Relaxed surfaces of HfN15Y14CaO (P4/mmm)

Miller indices refer to the conventional cell with roughly a = 3.4 Å, c = 38.9 Å. A slab's termination, or an adsorbate's site, needn't be the most stable one. Unless it was free, the lattice is the bulk crystal's, which may come from another functional.

A (001) slab with CaO beyond the crystal's formula (Ca2HfN15O2Y14), relaxed in r2SCAN+rVV10:
34
Lattice="3.4306 0 0 0 3.4306 0 0 0 54.177" pbc="T T F"
Ca 0 0 7.683
O 1.715 1.715 7.734
N 0 0 10.09
Y 1.715 1.715 10.079
Y 0 0 12.522
N 1.715 1.715 12.526
N 0 0 14.983
Y 1.715 1.715 14.965
Y 0 0 17.406
N 1.715 1.715 17.438
Y 1.715 1.715 19.843
N 0 0 19.901
Y 0 0 22.271
N 1.715 1.715 22.354
Y 1.715 1.715 24.732
N 0 0 24.899
Hf 0 0 27.088
N 1.715 1.715 27.088
N 0 0 29.278
Y 1.715 1.715 29.445
N 1.715 1.715 31.823
Y 0 0 31.906
N 0 0 34.276
Y 1.715 1.715 34.334
N 1.715 1.715 36.739
Y 0 0 36.771
N 0 0 39.194
Y 1.715 1.715 39.212
Y 0 0 41.655
N 1.715 1.715 41.651
N 0 0 44.087
Y 1.715 1.715 44.098
O 1.715 1.715 46.443
Ca 0 0 46.494

A (001) slab with Ca3HfN13Y14O3 beyond the crystal's formula (Ca6Hf4N58O6Y56), relaxed in r2SCAN+rVV10:
130
Lattice="3.4306 0 0 0 6.8613 0 0 0 93.054" pbc="T T F"
Ca 0 0 7.507
Ca 0 3.431 7.598
O 1.715 1.698 7.775
O 1.715 5.163 7.775
Y 1.715 1.803 10.079
N 0 3.431 10.054
Y 1.715 5.058 10.079
N 1.715 1.708 12.463
N 1.715 5.153 12.463
Y 0 0 12.619
Y 0 3.431 12.574
N 0 0 14.949
Y 1.715 1.722 15.019
N 0 3.431 14.959
Y 1.715 5.14 15.019
Y 0 0 17.443
N 1.715 1.715 17.422
Y 0 3.431 17.442
N 1.715 5.147 17.422
N 0 0 19.892
Y 1.715 1.716 19.862
N 0 3.431 19.893
Y 1.715 5.146 19.862
Y 0 0 22.278
N 1.715 1.715 22.349
Y 0 3.431 22.279
N 1.715 5.146 22.349
Y 1.715 1.715 24.731
Y 1.715 5.146 24.731
N 0 0 24.896
N 0 3.431 24.896
Hf 0 0 27.089
N 1.715 1.715 27.089
Hf 0 3.431 27.089
N 1.715 5.146 27.089
N 0 0 29.276
N 0 3.431 29.276
Y 1.715 1.715 29.449
Y 1.715 5.146 29.449
N 1.715 1.715 31.824
N 1.715 5.146 31.824
Y 0 0 31.91
Y 0 3.431 31.91
N 0 0 34.277
Y 1.715 1.715 34.339
N 0 3.431 34.277
Y 1.715 5.146 34.339
N 1.715 1.715 36.741
N 1.715 5.146 36.741
Y 0 0 36.777
Y 0 3.431 36.777
N 0 0 39.195
Y 1.715 1.715 39.219
N 0 3.431 39.195
Y 1.715 5.146 39.219
Y 0 0 41.662
N 1.715 1.715 41.659
Y 0 3.431 41.662
N 1.715 5.146 41.659
N 0 0 44.074
Y 1.715 1.715 44.099
N 0 3.431 44.074
Y 1.715 5.146 44.099
Ca 0 0 46.527
O 1.715 1.715 46.527
Ca 0 3.431 46.527
O 1.715 5.146 46.527
N 0 0 48.98
Y 1.715 1.715 48.955
N 0 3.431 48.98
Y 1.715 5.146 48.955
Y 0 0 51.392
N 1.715 1.715 51.395
Y 0 3.431 51.392
N 1.715 5.146 51.395
Y 1.715 1.715 53.835
Y 1.715 5.146 53.835
N 0 0 53.859
N 0 3.431 53.859
Y 0 0 56.277
N 1.715 1.715 56.313
Y 0 3.431 56.277
N 1.715 5.146 56.313
Y 1.715 1.715 58.715
Y 1.715 5.146 58.715
N 0 0 58.777
N 0 3.431 58.777
Y 0 0 61.144
Y 0 3.431 61.144
N 1.715 1.715 61.23
N 1.715 5.146 61.23
Y 1.715 1.715 63.605
Y 1.715 5.146 63.605
N 0 0 63.778
N 0 3.431 63.778
Hf 0 0 65.965
N 1.715 1.715 65.965
Hf 0 3.431 65.965
N 1.715 5.146 65.965
N 0 0 68.158
N 0 3.431 68.158
Y 1.715 1.715 68.323
Y 1.715 5.146 68.323
N 1.715 1.715 70.705
N 1.715 5.146 70.705
Y 0 0 70.776
Y 0 3.431 70.775
N 0 0 73.162
Y 1.715 1.716 73.192
N 0 3.431 73.161
Y 1.715 5.146 73.192
Y 0 0 75.611
N 1.715 1.715 75.632
Y 0 3.431 75.612
N 1.715 5.147 75.632
Y 1.715 1.722 78.035
Y 1.715 5.14 78.035
N 0 0 78.105
N 0 3.431 78.095
Y 0 0 80.435
Y 0 3.431 80.48
N 1.715 1.708 80.591
N 1.715 5.153 80.591
Y 1.715 1.803 82.975
N 0 3.431 83
Y 1.715 5.058 82.975
O 1.715 1.698 85.279
O 1.715 5.163 85.279
Ca 0 0 85.547
Ca 0 3.431 85.455
